Relaxed structures from a DFT study of an O vacancy near the interface of amorphous Al2O3 on amorphous InGa3Zn2O8

They can include metastable forms and reference structures, such as a clean host or a free molecule. Learned potentials proposed many of the starting structures, and made any amorphous part.

A reaction's end (Al52Ga30HIn10O157Zn20, charge +1), relaxed in r2SCAN:
270
Lattice="11 0 0 0 11 0 0 0 25.3497" pbc="T T T"
Ga 8.343 3.941 0.234
O 7.877 9.412 0.203
O 0.271 9.912 0.285
In 2.512 3.924 0.406
O 5.532 7.296 0.59
Zn 7.574 0.372 0.724
Zn 3.535 0.679 0.684
Ga 9.588 9.104 0.937
Ga 5.525 5.291 0.956
O 3.68 5.527 1.045
Ga 3.476 7.423 0.952
O 8.93 5.516 1.107
O 1.554 7.737 1.121
O 5.77 3.248 1.233
In -0.001 6.21 1.257
O 8.98 2.86 1.606
O 2.982 2.318 1.661
Zn 10.928 2.882 1.694
O 3.282 10.086 1.713
O 0.345 0.997 1.769
Zn 1.426 9.713 1.909
O 8.979 10.576 2.126
O 6.275 0.382 2.183
O 0.792 4.476 2.312
O 9.871 7.811 2.325
Ga 6.032 2.122 2.632
O 5.979 5.589 2.767
Zn 8.288 6.414 2.753
O 3.936 7.823 2.764
O 7.244 8.032 3.022
Ga 10.275 0.392 3.178
Zn 8.716 3.674 3.3
Ga 5.618 7.354 3.394
Ga 3.839 9.861 3.442
Ga 2.822 2.031 3.451
In 7.285 10.038 3.471
O 0.372 9.841 3.601
O 0.935 6.728 3.821
O 7.28 2.474 3.939
O 4.639 2.566 3.863
Zn 4.788 4.61 3.903
Ga 10.698 8.082 3.973
O 2.86 0.351 4.105
Ga 1.267 4.818 4.072
O 9.996 1.895 4.275
O 8.693 5.263 4.294
Zn 2.776 7.146 4.289
O 5.416 9.721 4.37
O 1.754 2.96 4.575
O 3.104 5.234 4.65
O 8.679 10.7 4.909
O 2.945 8.915 5.024
Zn 1.606 10.364 5.135
Ga 8.297 1.537 5.215
O 5.171 7.224 5.198
Ga 5.473 2.463 5.57
O 5.893 4.276 5.606
O 10.021 8.003 5.644
O 0.512 4.714 5.813
Zn 10.684 2.926 5.887
Ga 4.597 8.849 5.993
O 6.63 1.131 6.079
In 7.797 5.006 6.217
Zn 4.781 5.85 6.429
O 8.734 2.878 6.5
In 2.422 3.861 6.54
Zn 10.744 6.333 6.614
O 4.039 2.445 6.741
In 9.123 9.589 6.695
O 0.549 10.299 6.688
O 4.522 10.451 6.987
O 7.087 9.171 7.2
O 0.942 2.462 7.444
Ga 6.302 10.816 7.387
O 9.185 5.737 7.493
O 1.331 7.064 7.478
O 3.612 5.094 7.749
O 6.302 6.004 7.658
Zn 1.487 0.584 7.792
O 4.206 8.052 7.797
Ga 0.848 8.754 7.782
O 8.858 0.268 8.064
Ga 4.439 1.932 8.457
In 8.041 2.223 8.493
O 10.108 8.881 8.496
O 6.126 1.18 8.688
Zn 2.883 6.708 8.716
Ga 3.853 9.797 8.682
In 6.182 7.824 8.782
O 3.148 0.749 8.908
O 2.018 9.558 8.899
Ga 5.46 4.833 8.971
O 7.133 4.001 9.107
Ga 0.372 2.743 9.228
Zn 8.782 5.133 9.268
O 9.65 3.222 9.53
O 5.496 9.716 9.611
O 0.258 0.87 9.703
O 4.505 3.302 9.673
O 1.633 3.955 9.816
Ga 9.604 10.91 9.767
Ga 9.508 7.908 9.939
O 4.858 6.304 9.971
O 7.787 7.304 9.982
Zn 1.919 0.061 10.393
O 10.088 6.232 10.361
Zn 6.306 0.239 10.566
O 8.219 0.983 10.552
O 2.131 6.939 10.629
Ga 3.088 3.343 10.838
O 9.807 9.472 11.004
In 0.774 5.412 11.172
O 3.007 9.806 11.323
O 2.454 1.755 11.546
In 9.143 2.562 11.665
Zn 7.849 6.292 11.746
Ga 4.436 6.362 11.777
Ga 2.211 8.298 11.915
O 10.995 3.519 11.978
O 5.328 1.02 12.055
O 3.529 4.671 12.057
O 8.238 4.447 12.155
O 6.087 6.875 12.423
Zn 3.702 0.148 12.54
O 10.31 1.071 12.845
Ga 1.094 1.536 12.836
Ga 9.863 9.088 12.856
O 3.505 7.471 12.995
O 8.513 7.816 12.97
O 0.646 8.316 13.009
O 0.644 5.627 13.294
Ga 6.191 1.847 13.415
O 1.999 0.052 13.523
O 8.039 2.096 13.624
Ga 6.75 8.215 13.551
O 5.999 3.661 13.663
Al 0.07 4.036 13.693
Zn 4.124 4.12 13.779
Al 7.832 4.071 13.836
O 6.566 10.012 13.769
O 1.303 2.841 14.086
Al 0.729 7.042 14.288
O 9.723 10.002 14.446
Ga 9.454 0.918 14.599
O 9.563 4.006 14.607
O 7.516 5.58 14.805
Al 3.771 7.494 14.837
O 4.226 5.69 15.026
O 5.525 1.337 15.12
O 5.792 7.593 15.108
O 3.411 9.289 15.126
Al 2.052 10.459 15.162
O 2.117 6.78 15.289
O 10.358 7.255 15.341
Al 6.485 10.812 15.31
O 3.324 3.406 15.517
Al 5.898 5.773 15.636
Al 8.797 6.469 15.742
O 8.076 0.348 15.908
O 10.574 1.878 15.912
Al 1.496 2.495 15.855
Al 2.593 5.112 15.891
Al 9.983 8.97 15.948
O 0.717 9.636 16.039
O 2.342 0.946 16.057
O 0.904 4.257 16.149
O 8.299 8.192 16.103
Al 4.822 2.666 16.188
Al 9.863 3.537 16.398
O 5.851 4.103 16.485
O 5.784 9.782 16.527
Al 6.634 8.202 16.766
Al 4.121 9.353 16.781
O 9.04 5.152 16.944
O 8.145 2.84 16.955
O 4.12 7.638 17.045
O 6.739 6.35 17.195
Al 7.37 4.388 17.368
Al 8.009 1.175 17.481
O 2.73 5.286 17.638
O 4.417 1.907 17.693
O 2.932 10.189 17.658
O 1.64 2.495 17.838
Al 1.203 9.598 17.772
Al 2.796 1.01 17.944
O 10.261 9.069 18.068
O 10.386 3.441 18.217
Al 1.26 4.325 18.211
Al 2.949 6.957 18.161
O 1.488 7.939 18.261
O 6.637 0.538 18.379
O 9.432 0.811 18.465
Al 0.003 1.785 18.533
O 6.942 8.501 18.505
O 0.913 0.155 18.624
O 0.21 5.716 18.564
Al 9.563 5.03 18.944
Al 7.343 6.797 18.945
Al 10.831 7.402 18.945
O 7.584 4.748 19.097
O 9.083 6.833 19.087
Al 5.262 1.442 19.233
Al 9.533 10.225 19.248
O 4.742 9.341 19.578
Al 6.492 9.923 19.586
O 3.538 0.846 19.703
O 3.557 6.775 19.799
H 8.125 10.094 19.965
O 6.057 2.86 20.143
O 1.933 4.255 20.055
O 6.051 6.409 20.118
O 0.501 1.873 20.273
Al 0.931 0.117 20.493
Al 6.228 4.655 20.509
Al 4.976 7.806 20.527
O 2.039 9.701 20.577
O 5.956 0.393 20.683
O 9.869 4.697 20.68
O 0.231 7.455 20.683
Al 3.728 10.315 20.682
Al 3.026 5.452 20.82
O 10.355 10.31 20.788
Al 1.353 3.039 21.209
O 6.537 8.771 21.18
Al 6.743 1.795 21.442
O 4.448 4.526 21.397
Al 0.141 5.792 21.537
Al 1.743 8.131 21.523
O 3.719 8.372 21.791
O 1.917 6.28 21.931
O 8.356 2.389 21.967
O 7.241 4.846 22.046
Al 8.948 4.228 22.139
O 2.698 2.409 22.243
O 0.988 0.348 22.285
O 0.512 4.004 22.398
Al 7.369 9.409 22.539
O 3.922 10.938 22.467
Al 4.189 3.274 22.619
Al 10.591 10.168 22.613
O 5.622 2.195 22.821
O 9.861 5.988 22.796
O 9.091 9.053 22.819
O 7.261 0.186 22.916
Al 2.467 0.792 23.023
O 0.822 8.8 23.028
O 5.111 6.559 23.214
Al 5.442 0.197 23.381
Al 6.613 5.801 23.404
Al 4.324 8.068 23.395
Al 8.564 1.495 23.512
Al 9.366 7.445 23.572
O 5.784 9.253 23.768
O 9.993 0.513 23.937
O 9.31 3.698 23.94
O 7.629 7.183 23.957
Al 0.08 3.981 24.072
O 4.126 3.487 24.375
O 3.043 8.215 24.593
O 2.115 0.551 24.692
O 6.656 4.666 24.822
Al 1.144 8.441 24.772
O 7.53 2.001 24.892
Al 5.715 2.618 24.853
O 5.139 0.882 24.968
O 0.958 5.189 24.989
O 10.343 7.71 25.015
O 0.569 2.618 25.088
Al 6.674 8.256 25.056
Al 0.417 0.771 25.249

A reaction's end (Al52Ga30HIn10O157Zn20, charge +1), relaxed in r2SCAN:
270
Lattice="11 0 0 0 11 0 0 0 25.3497" pbc="T T T"
O 7.859 9.405 0.202
Ga 8.311 3.933 0.255
O 0.242 9.897 0.292
In 2.489 3.909 0.41
O 5.502 7.283 0.626
Zn 7.575 0.364 0.735
Zn 3.475 0.661 0.689
Ga 9.568 9.088 0.945
Ga 5.498 5.277 0.97
Ga 3.444 7.41 0.974
O 3.653 5.513 1.056
O 8.916 5.503 1.108
O 1.526 7.724 1.134
O 5.747 3.236 1.243
In 10.983 6.194 1.265
O 8.964 2.842 1.606
O 2.954 2.304 1.668
Zn 10.917 2.861 1.702
O 3.257 10.065 1.717
O 0.327 0.977 1.768
Zn 1.401 9.697 1.916
O 8.964 10.56 2.129
O 6.272 0.372 2.192
O 0.771 4.461 2.321
O 9.853 7.796 2.336
Ga 6.021 2.109 2.64
O 5.965 5.579 2.777
Zn 8.272 6.405 2.76
O 3.911 7.81 2.783
O 7.226 8.026 3.01
Ga 10.26 0.376 3.186
Zn 8.716 3.658 3.307
Ga 5.602 7.346 3.395
Ga 3.823 9.846 3.446
Ga 2.814 2.024 3.461
In 7.276 10.029 3.484
O 0.359 9.83 3.61
O 0.931 6.72 3.829
O 7.271 2.467 3.944
O 4.631 2.557 3.87
Zn 4.782 4.6 3.918
Ga 10.69 8.068 3.978
O 2.851 0.341 4.104
Ga 1.259 4.81 4.077
O 9.991 1.897 4.266
O 8.693 5.254 4.291
Zn 2.767 7.137 4.325
O 5.404 9.712 4.37
O 1.743 2.951 4.583
O 3.096 5.222 4.658
O 8.691 10.697 4.903
O 2.939 8.912 5.043
Zn 1.598 10.36 5.138
Ga 8.299 1.533 5.218
O 5.164 7.221 5.202
Ga 5.483 2.456 5.572
O 5.903 4.269 5.611
O 10.022 8.001 5.652
O 0.514 4.713 5.821
Zn 10.698 2.916 5.884
Ga 4.599 8.851 6
O 6.636 1.118 6.079
In 7.81 5.003 6.222
Zn 4.801 5.843 6.436
O 8.744 2.876 6.496
In 2.429 3.868 6.546
Zn 10.757 6.336 6.625
O 4.046 2.449 6.739
In 9.139 9.595 6.701
O 0.55 10.305 6.694
O 4.536 10.454 6.991
O 7.104 9.171 7.2
O 0.957 2.462 7.442
Ga 6.315 10.813 7.404
O 9.195 5.74 7.492
O 1.347 7.073 7.478
O 6.321 6.007 7.658
Zn 1.502 0.586 7.794
O 3.622 5.1 7.75
O 4.225 8.06 7.809
Ga 0.861 8.761 7.788
O 8.87 0.272 8.068
Ga 4.456 1.944 8.454
In 8.063 2.231 8.492
O 10.124 8.892 8.502
O 6.144 1.196 8.686
Zn 2.911 6.72 8.703
Ga 3.872 9.807 8.691
In 6.204 7.828 8.784
O 3.168 0.758 8.906
O 2.034 9.568 8.901
Ga 5.497 4.839 8.986
O 7.166 4.01 9.11
Ga 0.4 2.754 9.229
Zn 8.813 5.151 9.277
O 9.678 3.237 9.514
O 5.531 9.737 9.6
O 0.28 0.88 9.701
O 4.536 3.31 9.674
O 1.672 3.964 9.796
Ga 9.622 10.926 9.774
Ga 9.526 7.921 9.945
O 4.904 6.31 9.977
O 7.812 7.295 9.982
O 10.153 6.258 10.324
Zn 1.947 0.081 10.393
O 8.242 1.013 10.548
Zn 6.331 0.267 10.565
O 2.227 6.953 10.64
Ga 3.115 3.352 10.835
O 9.801 9.484 11.011
In 0.831 5.443 11.145
O 3.049 9.825 11.311
O 2.489 1.76 11.54
In 9.171 2.612 11.64
Zn 7.811 6.316 11.751
Ga 4.411 6.392 11.77
O 0.023 3.573 11.939
Ga 2.236 8.333 11.92
O 5.369 1.032 12.069
O 8.23 4.479 12.127
O 3.543 4.683 12.054
O 6.062 6.909 12.436
Zn 3.754 0.143 12.552
O 10.354 1.094 12.79
Ga 1.142 1.523 12.833
Ga 9.865 9.088 12.863
O 3.504 7.502 13.019
O 8.498 7.834 12.981
O 0.658 8.339 12.982
O 0.746 5.661 13.271
Ga 6.227 1.867 13.432
O 2.045 0.047 13.53
O 8.083 2.137 13.592
Al 0.138 4.077 13.646
Ga 6.736 8.234 13.571
O 6.021 3.68 13.665
Zn 4.14 4.127 13.778
Al 7.869 4.099 13.823
O 6.538 10.022 13.809
O 1.341 2.852 14.053
Al 0.755 7.076 14.274
O 9.755 10.027 14.435
Ga 9.501 0.948 14.526
O 9.623 4.113 14.53
O 7.523 5.596 14.802
Al 3.778 7.518 14.862
O 4.218 5.704 15.021
O 5.54 1.353 15.134
O 5.789 7.611 15.14
O 3.461 9.319 15.154
Al 2.082 10.466 15.179
O 2.119 6.82 15.314
O 10.361 7.316 15.289
Al 6.496 10.827 15.348
O 3.317 3.424 15.522
Al 5.892 5.766 15.618
Al 8.814 6.523 15.701
O 8.115 0.395 15.828
Al 1.515 2.512 15.835
O 10.585 1.927 15.853
Al 2.584 5.136 15.885
Al 9.994 9.011 15.974
O 0.739 9.651 16.041
O 2.341 0.957 16.064
O 0.882 4.287 16.087
O 8.296 8.223 16.122
Al 4.813 2.672 16.198
Al 9.979 3.683 16.314
O 5.852 4.093 16.478
O 5.834 9.824 16.628
O 8.261 3.012 16.69
Al 6.636 8.181 16.803
Al 4.152 9.366 16.82
O 9.117 5.263 16.928
O 4.115 7.646 17.069
O 6.748 6.305 17.168
Al 8.255 1.395 17.254
Al 7.412 4.454 17.284
O 2.702 5.297 17.633
O 4.37 1.911 17.694
O 2.946 10.185 17.685
O 1.637 2.539 17.817
Al 1.177 9.62 17.788
Al 2.756 1.006 17.959
O 10.246 9.118 18.065
O 6.781 1.135 18.209
O 10.399 3.484 18.188
Al 2.916 6.969 18.166
Al 1.262 4.344 18.262
O 1.466 7.962 18.287
O 9.481 0.859 18.389
Al 0.019 1.818 18.519
O 0.978 0.212 18.602
O 0.226 5.747 18.627
O 6.823 8.339 18.559
H 7.234 0.467 18.811
Al 9.571 5.048 18.931
Al 7.312 6.68 18.96
Al 10.788 7.449 18.967
O 7.586 4.715 19.05
O 9.054 6.83 19.111
Al 5.223 1.531 19.235
Al 9.23 10.237 19.251
O 3.541 0.864 19.713
O 4.774 9.289 19.676
O 3.512 6.737 19.807
Al 6.623 9.669 19.784
O 1.926 4.215 20.068
O 6.009 6.341 20.149
O 5.989 2.864 20.239
O 0.458 1.875 20.267
Al 0.836 0.097 20.457
O 6.034 0.378 20.486
Al 6.175 4.619 20.571
Al 4.907 7.724 20.565
O 2.001 9.701 20.575
Al 3.695 10.315 20.638
O 9.836 4.7 20.676
O 0.174 7.481 20.716
O 10.237 10.333 20.749
Al 2.977 5.43 20.848
Al 1.32 3.01 21.223
O 6.555 8.66 21.304
Al 6.733 1.711 21.461
O 4.395 4.524 21.454
Al 0.085 5.8 21.532
Al 1.706 8.126 21.538
O 3.653 8.298 21.825
O 1.849 6.256 21.932
O 8.329 2.383 21.957
Al 8.925 4.21 22.13
O 7.22 4.835 22.076
O 0.935 0.329 22.255
O 2.663 2.374 22.255
O 0.459 3.97 22.398
O 3.919 10.908 22.434
Al 4.158 3.232 22.632
Al 7.356 9.388 22.641
Al 10.538 10.164 22.585
O 5.576 2.135 22.826
O 9.818 5.948 22.825
O 7.191 0.181 22.869
O 9.081 9.044 22.863
Al 2.43 0.738 22.99
O 0.794 8.804 23.037
O 5.091 6.549 23.257
Al 5.401 0.176 23.419
Al 6.597 5.8 23.427
Al 4.29 8.05 23.423
Al 8.593 1.594 23.543
Al 9.346 7.424 23.592
O 5.744 9.247 23.821
O 9.963 0.523 23.945
O 9.28 3.607 23.946
O 7.603 7.192 23.98
Al 0.056 3.951 24.076
O 4.108 3.464 24.387
O 3.013 8.205 24.616
O 2.084 0.508 24.666
O 6.647 4.671 24.846
Al 1.117 8.436 24.778
O 7.485 1.981 24.9
Al 5.676 2.582 24.874
O 5.092 0.859 24.999
O 0.926 5.165 24.991
O 10.327 7.687 25.028
O 0.563 2.597 25.095
Al 6.64 8.243 25.099
Al 0.393 0.75 25.244

A reaction's end (Al52Ga30HIn10O157Zn20, charge +1), relaxed in r2SCAN:
270
Lattice="11 0 0 0 11 0 0 0 25.3497" pbc="T T T"
Ga 8.359 3.918 0.228
O 7.882 9.399 0.217
O 0.312 9.927 0.278
In 2.518 3.914 0.432
O 5.572 7.217 0.584
Zn 7.57 0.349 0.68
Zn 3.65 0.683 0.674
Ga 5.549 5.259 0.945
Ga 9.604 9.112 0.924
Ga 3.489 7.369 0.968
O 3.696 5.488 1.131
O 8.96 5.487 1.116
O 5.823 3.224 1.196
O 1.56 7.744 1.177
In 0.011 6.21 1.262
O 8.988 2.846 1.617
O 3.036 2.302 1.662
Zn 10.925 2.891 1.704
O 3.325 10.104 1.708
O 0.394 1.016 1.775
Zn 1.472 9.715 1.9
O 9.008 10.58 2.121
O 6.278 0.364 2.151
O 0.819 4.472 2.311
O 9.883 7.812 2.32
Ga 6.049 2.107 2.603
Zn 8.31 6.413 2.735
O 6.019 5.549 2.767
O 3.973 7.827 2.757
O 7.265 8.019 3.032
Ga 10.312 0.39 3.159
Zn 8.689 3.682 3.287
Ga 2.84 2.013 3.44
Ga 5.647 7.311 3.365
Ga 3.881 9.867 3.434
In 7.306 10.03 3.437
O 0.4 9.84 3.595
O 4.663 2.548 3.849
O 0.959 6.723 3.834
O 7.287 2.439 3.934
Zn 4.793 4.584 3.872
Ga 10.725 8.082 3.956
O 2.887 0.344 4.112
Ga 1.294 4.817 4.066
O 10.022 1.864 4.282
O 8.713 5.261 4.288
Zn 2.805 7.146 4.269
O 5.447 9.764 4.384
O 1.78 2.955 4.566
O 3.131 5.232 4.65
O 8.667 10.678 4.917
O 2.979 8.907 5.015
Zn 1.635 10.344 5.124
Ga 8.324 1.521 5.208
O 5.209 7.227 5.175
Ga 5.5 2.452 5.55
O 5.911 4.264 5.588
O 10.062 8.001 5.635
O 0.54 4.709 5.807
Zn 10.701 2.929 5.861
Ga 4.638 8.852 5.969
O 6.668 1.156 6.127
In 7.811 5.008 6.2
Zn 4.803 5.842 6.387
O 8.758 2.88 6.484
In 2.449 3.846 6.518
Zn 10.768 6.327 6.6
O 4.058 2.422 6.724
In 9.121 9.56 6.677
O 0.603 10.289 6.696
O 4.546 10.444 6.993
O 7.093 9.151 7.213
O 0.951 2.466 7.432
Ga 6.327 10.807 7.385
O 9.199 5.746 7.478
O 1.347 7.044 7.503
O 6.317 5.991 7.631
O 3.65 5.069 7.727
Zn 1.51 0.606 7.75
O 4.228 8.04 7.767
Ga 0.878 8.746 7.781
O 8.841 0.253 8.05
Ga 4.44 1.9 8.439
In 8.026 2.215 8.453
O 10.122 8.864 8.459
O 6.12 1.148 8.709
Zn 2.927 6.699 8.681
Ga 3.867 9.77 8.669
In 6.184 7.797 8.77
O 3.134 0.726 8.889
Ga 5.447 4.806 8.924
O 2.048 9.48 8.952
O 7.126 3.985 9.085
Ga 0.364 2.732 9.209
Zn 8.787 5.127 9.242
O 9.639 3.209 9.507
O 5.483 9.675 9.643
O 0.247 0.86 9.689
O 4.501 3.268 9.662
Ga 9.585 10.916 9.749
O 1.638 3.927 9.807
O 4.857 6.276 9.925
O 7.806 7.235 9.947
Ga 9.517 7.871 9.878
O 10.158 6.226 10.306
Zn 1.906 0.039 10.366
Zn 6.28 0.231 10.572
O 8.206 0.977 10.554
O 2.273 6.898 10.693
Ga 3.088 3.303 10.827
O 9.771 9.447 10.948
In 0.816 5.4 11.153
O 2.985 9.83 11.366
O 2.439 1.73 11.558
In 9.123 2.58 11.63
Zn 7.739 6.272 11.711
Ga 4.298 6.384 11.701
Ga 2.194 8.323 11.933
O 10.968 3.542 11.958
O 3.494 4.649 12.044
O 5.305 1.013 12.077
O 8.187 4.446 12.14
O 5.982 6.908 12.349
Zn 3.66 0.167 12.58
O 10.283 1.112 12.829
Ga 1.075 1.526 12.846
Ga 9.802 9.05 12.772
O 8.434 7.806 12.934
O 3.453 7.48 13.031
O 0.597 8.304 12.968
O 0.679 5.615 13.277
Ga 6.162 1.849 13.431
Ga 6.662 8.227 13.472
O 1.946 0.045 13.573
O 8.012 2.106 13.641
O 5.963 3.663 13.687
Al 0.058 4.039 13.67
Zn 4.082 4.132 13.774
Al 7.807 4.069 13.825
O 6.527 10.011 13.797
O 1.29 2.848 14.08
Al 0.723 7.035 14.249
O 9.663 10.016 14.327
Ga 9.426 0.95 14.57
O 9.547 4.048 14.589
O 7.474 5.581 14.794
Al 3.725 7.504 14.849
O 4.179 5.693 15.044
O 5.518 1.335 15.15
O 5.753 7.58 15.061
O 10.308 7.273 15.242
O 3.345 9.294 15.162
Al 1.98 10.466 15.224
O 2.071 6.802 15.311
Al 6.478 10.814 15.338
O 3.294 3.413 15.532
Al 5.858 5.739 15.623
Al 8.785 6.45 15.694
Al 9.914 8.992 15.771
O 8.095 0.302 15.932
O 10.548 1.893 15.88
Al 1.474 2.513 15.861
Al 2.549 5.126 15.901
O 2.3 0.96 16.087
O 0.86 4.276 16.135
O 8.282 8.186 16.122
O 0.576 9.685 16.101
Al 4.785 2.659 16.202
Al 9.879 3.557 16.383
O 5.84 4.089 16.493
O 5.757 9.764 16.544
Al 6.547 8.161 16.652
Al 4.071 9.378 16.809
O 8.159 2.805 16.933
O 8.997 5.158 16.92
O 4.13 7.66 17.06
O 6.656 6.393 17.188
Al 7.374 4.315 17.351
Al 8.048 1.153 17.506
O 2.702 5.324 17.642
O 4.383 1.904 17.707
O 2.859 10.184 17.67
O 1.618 2.55 17.847
Al 1.079 9.636 17.86
Al 2.734 1.012 17.98
O 10.359 3.47 18.222
Al 1.254 4.364 18.249
Al 2.918 7.002 18.164
O 1.441 7.958 18.242
H 8.067 8.653 18.34
O 6.635 0.548 18.381
O 10.234 9.152 18.379
O 7.103 8.538 18.465
O 9.422 0.853 18.574
Al 10.989 1.83 18.607
O 0.186 5.755 18.574
O 0.953 0.249 18.652
Al 7.314 6.644 18.913
Al 9.574 5.041 18.959
Al 10.8 7.454 19.005
O 7.559 4.756 19.063
O 9.037 6.838 19.069
Al 5.236 1.486 19.252
Al 9.377 10.318 19.531
O 4.825 9.364 19.559
O 3.521 0.848 19.721
Al 6.537 10.062 19.654
O 3.549 6.846 19.797
O 6.045 2.905 20.131
O 1.937 4.305 20.06
O 6.037 6.444 20.095
O 0.531 1.937 20.32
Al 1 0.182 20.527
Al 6.178 4.68 20.548
Al 5.002 7.849 20.581
O 2.053 9.706 20.555
O 5.938 0.481 20.691
O 9.875 4.723 20.689
O 0.225 7.472 20.728
Al 3.754 10.314 20.696
Al 3.024 5.515 20.808
O 10.407 10.465 20.925
Al 1.41 3.084 21.245
O 6.516 8.812 21.243
O 4.442 4.593 21.366
Al 6.723 1.871 21.49
Al 1.759 8.16 21.54
Al 0.155 5.813 21.574
O 3.735 8.409 21.811
Al 7.868 9.708 21.844
O 1.938 6.318 21.945
O 8.384 2.411 21.958
O 7.263 4.897 22.015
Al 8.954 4.25 22.148
O 1.143 0.392 22.31
O 2.776 2.474 22.25
O 0.555 4.054 22.413
O 4.023 10.967 22.454
Al 4.222 3.396 22.656
Al 10.739 10.229 22.699
O 5.729 2.478 22.839
O 9.868 6.011 22.811
O 9.226 9.079 22.785
O 7.299 0.172 22.859
Al 2.609 0.856 23.053
O 0.916 8.842 23.057
O 5.122 6.526 23.165
Al 6.644 5.814 23.411
Al 4.298 8.008 23.432
Al 8.613 1.496 23.492
Al 5.521 10.895 23.454
Al 9.348 7.476 23.573
O 10.074 0.55 23.93
O 9.342 3.712 23.936
O 7.658 7.148 24.003
O 5.546 9.198 24.001
Al 0.104 4.012 24.085
O 4.121 3.527 24.413
O 2.996 8.065 24.604
O 2.196 0.598 24.711
Al 5.773 2.637 24.765
O 6.682 4.634 24.795
Al 1.16 8.408 24.795
O 5.208 0.894 24.876
O 7.596 1.983 24.877
O 0.983 5.218 25
O 10.364 7.725 25.007
Al 6.673 8.253 25.015
O 0.605 2.648 25.102
Al 0.495 0.797 25.263
